Relaxed crystal structures

Mg2Ir5CuB2 (P4/mbm), relaxed in r2SCAN:
{"group": "P4/mbm", "cell": {"a": 9.346, "c": 2.911}, "sites": [["Mg", "4g", 0.1766, 0.6766, 0], ["Ir", "2c", 0, 0.5, 0.5], ["Ir", "8j", 0.0707, 0.2142, 0.5], ["Cu", "2a", 0, 0, 0], ["B", "4g", 0.3725, 0.8725, 0]]}

Li2Mg2HgCd5 (P4/mmm), relaxed in r2SCAN:
{"group": "P4/mmm", "cell": {"a": 3.366, "c": 17.279}, "sites": [["Cd", "1a", 0, 0, 0], ["Cd", "2h", 0.5, 0.5, 0.1083], ["Li", "2g", 0, 0, 0.1978], ["Cd", "2h", 0.5, 0.5, 0.2867], ["Mg", "2g", 0, 0, 0.3958], ["Hg", "1d", 0.5, 0.5, 0.5]]}

Li2Mg2Hg5Cd (P4/mmm), relaxed in r2SCAN:
{"group": "P4/mmm", "cell": {"a": 3.424, "c": 16.973}, "sites": [["Cd", "1a", 0, 0, 0], ["Hg", "2h", 0.5, 0.5, 0.1118], ["Li", "2g", 0, 0, 0.2019], ["Hg", "2h", 0.5, 0.5, 0.294], ["Mg", "2g", 0, 0, 0.3962], ["Hg", "1d", 0.5, 0.5, 0.5]]}

Li2CaMg2Cd5 (P4/mmm), relaxed in r2SCAN:
{"group": "P4/mmm", "cell": {"a": 3.457, "c": 17.619}, "sites": [["Ca", "1a", 0, 0, 0], ["Cd", "2h", 0.5, 0.5, 0.1265], ["Li", "2g", 0, 0, 0.2145], ["Cd", "2h", 0.5, 0.5, 0.2995], ["Mg", "2g", 0, 0, 0.4006], ["Cd", "1d", 0.5, 0.5, 0.5]]}

Li2CaMg2Cd5 (P4/mmm), relaxed in PBEsol:
{"group": "P4/mmm", "cell": {"a": 3.394, "c": 17.735}, "sites": [["Ca", "1a", 0, 0, 0], ["Cd", "2h", 0.5, 0.5, 0.1248], ["Li", "2g", 0, 0, 0.2122], ["Cd", "2h", 0.5, 0.5, 0.2966], ["Mg", "2g", 0, 0, 0.3986], ["Cd", "1d", 0.5, 0.5, 0.5]]}

Li2Mg2Ga5Al (P4/mmm), relaxed in PBEsol:
{"group": "P4/mmm", "cell": {"a": 2.878, "c": 20.355}, "sites": [["Al", "1a", 0, 0, 0], ["Ga", "2h", 0.5, 0.5, 0.0984], ["Li", "2g", 0, 0, 0.1977], ["Ga", "2h", 0.5, 0.5, 0.293], ["Mg", "2g", 0, 0, 0.3959], ["Ga", "1d", 0.5, 0.5, 0.5]]}

Li2Mg2Ga5Al (R3m), relaxed in r2SCAN:
{"group": "R3m", "cell": {"a": 4.337, "c": 31.425}, "sites": [["Ga", "3a", 0, 0, 0.0421], ["Ga", "3a", 0, 0, 0.9562], ["Ga", "3a", 0, 0, 0.2628], ["Ga", "3a", 0, 0, 0.7344], ["Al", "3a", 0, 0, 0.176], ["Ga", "3a", 0, 0, 0.8211], ["Mg", "3a", 0, 0, 0.4471], ["Mg", "3a", 0, 0, 0.5539], ["Li", "3a", 0, 0, 0.3503], ["Li", "3a", 0, 0, 0.648]]}

Li2Mg2AgGa5 (P42/m), relaxed in r2SCAN:
{"group": "P4_2/m", "cell": {"a": 6.544, "c": 7.91}, "sites": [["Ga", "2a", 0, 0, 0], ["Li", "4j", 0.3868, 0.1871, 0], ["Mg", "4j", 0.7915, 0.3953, 0], ["Ga", "8k", 0.1008, 0.2961, 0.2494], ["Ag", "2f", 0.5, 0.5, 0.25]]}

Li2Mg2HgCd5 (R-3m), relaxed in r2SCAN:
{"group": "R-3m", "cell": {"a": 4.817, "c": 29.624}, "sites": [["Cd", "3a", 0, 0, 0], ["Cd", "6c", 0, 0, 0.0966], ["Mg", "6c", 0, 0, 0.1975], ["Cd", "6c", 0, 0, 0.2975], ["Li", "6c", 0, 0, 0.3999], ["Hg", "3b", 0, 0, 0.5]]}

Li2Mg2AuCd5 (R-3m), relaxed in r2SCAN:
{"group": "R-3m", "cell": {"a": 4.741, "c": 29.404}, "sites": [["Cd", "3a", 0, 0, 0], ["Cd", "6c", 0, 0, 0.0974], ["Mg", "6c", 0, 0, 0.196], ["Cd", "6c", 0, 0, 0.2981], ["Li", "6c", 0, 0, 0.4035], ["Au", "3b", 0, 0, 0.5]]}

Li5Mg2In2Al (R-3m), relaxed in PBEsol:
{"group": "R-3m", "cell": {"a": 4.654, "c": 28.464}, "sites": [["Al", "3a", 0, 0, 0], ["Li", "6c", 0, 0, 0.0994], ["In", "6c", 0, 0, 0.1998], ["Li", "6c", 0, 0, 0.2992], ["Mg", "6c", 0, 0, 0.3957], ["Li", "3b", 0, 0, 0.5]]}

Li2Mg2HgCd5 (P4mm), relaxed in r2SCAN:
{"group": "P4mm", "cell": {"a": 3.371, "c": 17.358}, "sites": [["Hg", "1a", 0, 0, 0], ["Mg", "1b", 0.5, 0.5, 0.1024], ["Cd", "1a", 0, 0, 0.2132], ["Cd", "1b", 0.5, 0.5, 0.32], ["Li", "1a", 0, 0, 0.4101], ["Cd", "1b", 0.5, 0.5, 0.4985], ["Mg", "1a", 0, 0, 0.6051], ["Cd", "1b", 0.5, 0.5, 0.714], ["Cd", "1a", 0, 0, 0.8208], ["Li", "1b", 0.5, 0.5, 0.9151]]}

ScMg2Ga2Al5 (Cmmm), relaxed in r2SCAN:
{"group": "Cmmm", "cell": {"a": 4.086, "b": 21.485, "c": 3.994}, "sites": [["Sc", "2a", 0, 0, 0], ["Al", "2c", 0.5, 0, 0.5], ["Al", "4i", 0, 0.4029, 0], ["Al", "4j", 0, 0.0987, 0.5], ["Mg", "4i", 0, 0.1989, 0], ["Ga", "4j", 0, 0.3092, 0.5]]}

Li2Mg2HgCd5 (Amm2), relaxed in r2SCAN:
{"group": "Amm2", "cell": {"a": 4.87, "b": 15.235, "c": 5.336}, "sites": [["Hg", "2a", 0, 0, 0], ["Cd", "4d", 0, 0.2017, 0.0237], ["Li", "4d", 0, 0.403, 0.0039], ["Cd", "2b", 0.5, 0, 0.3611], ["Cd", "4e", 0.5, 0.1974, 0.3605], ["Mg", "4e", 0.5, 0.4011, 0.3571]]}

Li2CaMg2Tl5 (P4/mmm), relaxed in PBEsol:
{"group": "P4/mmm", "cell": {"a": 3.589, "c": 17.911}, "sites": [["Ca", "1a", 0, 0, 0], ["Tl", "2h", 0.5, 0.5, 0.117], ["Li", "2g", 0, 0, 0.2072], ["Tl", "2h", 0.5, 0.5, 0.2989], ["Mg", "2g", 0, 0, 0.3993], ["Tl", "1d", 0.5, 0.5, 0.5]]}

Li2Mg2HgCd5 (P21/m), relaxed in r2SCAN:
{"group": "P2_1/m", "cell": {"a": 5.228, "b": 4.858, "c": 15.566, "beta": 90.12}, "sites": [["Cd", "2e", 0.8288, 0.25, 0.8989], ["Li", "2e", 0.8446, 0.25, 0.0964], ["Mg", "2e", 0.8375, 0.25, 0.2989], ["Mg", "2e", 0.8089, 0.25, 0.5037], ["Li", "2e", 0.8084, 0.25, 0.7033], ["Cd", "2e", 0.329, 0.25, -0.0015], ["Cd", "2e", 0.3452, 0.25, 0.1969], ["Hg", "2e", 0.3191, 0.25, 0.3967], ["Cd", "2e", 0.3183, 0.25, 0.6062], ["Cd", "2e", 0.313, 0.25, 0.8013]]}

Li2Mg2HgCd5 (R-3m), relaxed in r2SCAN:
{"group": "R-3m", "cell": {"a": 4.776, "c": 30.476}, "sites": [["Hg", "3a", 0, 0, 0], ["Cd", "6c", 0, 0, 0.1054], ["Li", "6c", 0, 0, 0.2008], ["Mg", "6c", 0, 0, 0.3021], ["Cd", "6c", 0, 0, 0.405], ["Cd", "3b", 0, 0, 0.5]]}
